Relaxed crystal structures

Li4NiGa2 (R-3m), relaxed in r2SCAN:
{"group": "R-3m", "cell": {"a": 4.144, "c": 19.484}, "sites": [["Li", "6c", 0, 0, 0.1338], ["Li", "6c", 0, 0, 0.419], ["Ni", "3a", 0, 0, 0], ["Ga", "6c", 0, 0, 0.2892]]}

Li4CuGa2 (R-3m), relaxed in r2SCAN:
{"group": "R-3m", "cell": {"a": 4.333, "c": 18.296}, "sites": [["Ga", "6c", 0, 0, 0.1352], ["Li", "6c", 0, 0, 0.4277], ["Cu", "3a", 0, 0, 0], ["Li", "6c", 0, 0, 0.2799]]}

Mn4CuGa2 (I4/mmm), relaxed in r2SCAN:
{"group": "I4/mmm", "cell": {"a": 3.166, "c": 19.69}, "sites": [["Cu", "2a", 0, 0, 0], ["Mn", "4e", 0, 0, 0.4327], ["Ga", "4e", 0, 0, 0.1408], ["Mn", "4e", 0, 0, 0.2855]]}

Li4CoGa2 (R-3m), relaxed in r2SCAN:
{"group": "R-3m", "cell": {"a": 4.168, "c": 19.543}, "sites": [["Li", "6c", 0, 0, 0.1346], ["Li", "6c", 0, 0, 0.4193], ["Co", "3a", 0, 0, 0], ["Ga", "6c", 0, 0, 0.2887]]}

Li4CoGa2 (R-3m), no spin, relaxed in r2SCAN:
{"group": "R-3m", "cell": {"a": 4.108, "c": 19.985}, "sites": [["Li", "6c", 0, 0, 0.1311], ["Li", "6c", 0, 0, 0.4186], ["Co", "3a", 0, 0, 0], ["Ga", "6c", 0, 0, 0.2927]]}

Li4RuGa2 (R-3m), relaxed in r2SCAN:
{"group": "R-3m", "cell": {"a": 4.227, "c": 19.761}, "sites": [["Li", "6c", 0, 0, 0.1333], ["Li", "6c", 0, 0, 0.4166], ["Ru", "3a", 0, 0, 0], ["Ga", "6c", 0, 0, 0.2878]]}

Li4IrGa2 (R-3m), relaxed in r2SCAN:
{"group": "R-3m", "cell": {"a": 4.225, "c": 19.863}, "sites": [["Li", "6c", 0, 0, 0.1319], ["Li", "6c", 0, 0, 0.4158], ["Ir", "3a", 0, 0, 0], ["Ga", "6c", 0, 0, 0.2872]]}

Li4ZnGa2 (R-3m), relaxed in r2SCAN:
{"group": "R-3m", "cell": {"a": 4.388, "c": 18.495}, "sites": [["Ga", "6c", 0, 0, 0.1375], ["Li", "6c", 0, 0, 0.4267], ["Zn", "3a", 0, 0, 0], ["Li", "6c", 0, 0, 0.2788]]}

Li4MgGa2 (R-3m), relaxed in r2SCAN:
{"group": "R-3m", "cell": {"a": 4.536, "c": 20.096}, "sites": [["Li", "6c", 0, 0, 0.1412], ["Li", "6c", 0, 0, 0.4133], ["Mg", "3a", 0, 0, 0], ["Ga", "6c", 0, 0, 0.273]]}

Li4Ga2Al (R-3m), relaxed in r2SCAN:
{"group": "R-3m", "cell": {"a": 4.437, "c": 18.764}, "sites": [["Ga", "6c", 0, 0, 0.1397], ["Li", "6c", 0, 0, 0.4235], ["Al", "3a", 0, 0, 0], ["Li", "6c", 0, 0, 0.2788]]}

Li4CdGa2 (R-3m), relaxed in r2SCAN:
{"group": "R-3m", "cell": {"a": 4.429, "c": 19.492}, "sites": [["Ga", "6c", 0, 0, 0.1422], ["Li", "6c", 0, 0, 0.4285], ["Cd", "3a", 0, 0, 0], ["Li", "6c", 0, 0, 0.2768]]}

Li4ZnGa2 (R3m), relaxed in r2SCAN:
{"group": "R3m", "cell": {"a": 4.388, "c": 18.382}, "sites": [["Ga", "3a", 0, 0, 0], ["Zn", "3a", 0, 0, 0.1404], ["Ga", "3a", 0, 0, 0.8602], ["Li", "3a", 0, 0, 0.2795], ["Li", "3a", 0, 0, 0.4279], ["Li", "3a", 0, 0, 0.5737], ["Li", "3a", 0, 0, 0.7204]]}

Li4ZnGa2 (Cmcm), relaxed in r2SCAN:
{"group": "Cmcm", "cell": {"a": 4.356, "b": 21.972, "c": 4.3}, "sites": [["Ga", "4c", 0, 0.0355, 0.25], ["Zn", "4c", 0, 0.6075, 0.25], ["Ga", "4c", 0, 0.3253, 0.25], ["Li", "4c", 0, 0.4629, 0.25], ["Li", "4c", 0, 0.896, 0.25], ["Li", "4c", 0, 0.1757, 0.25], ["Li", "4c", 0, 0.7469, 0.25]]}

Li4ZnGa2 (R-3m), relaxed in r2SCAN:
{"group": "R-3m", "cell": {"a": 4.319, "c": 38.223}, "sites": [["Zn", "6c", 0, 0, 0.0369], ["Li", "6c", 0, 0, 0.1059], ["Ga", "6c", 0, 0, 0.1776], ["Li", "6c", 0, 0, 0.253], ["Li", "6c", 0, 0, 0.321], ["Ga", "6c", 0, 0, 0.3904], ["Li", "6c", 0, 0, 0.4645]]}
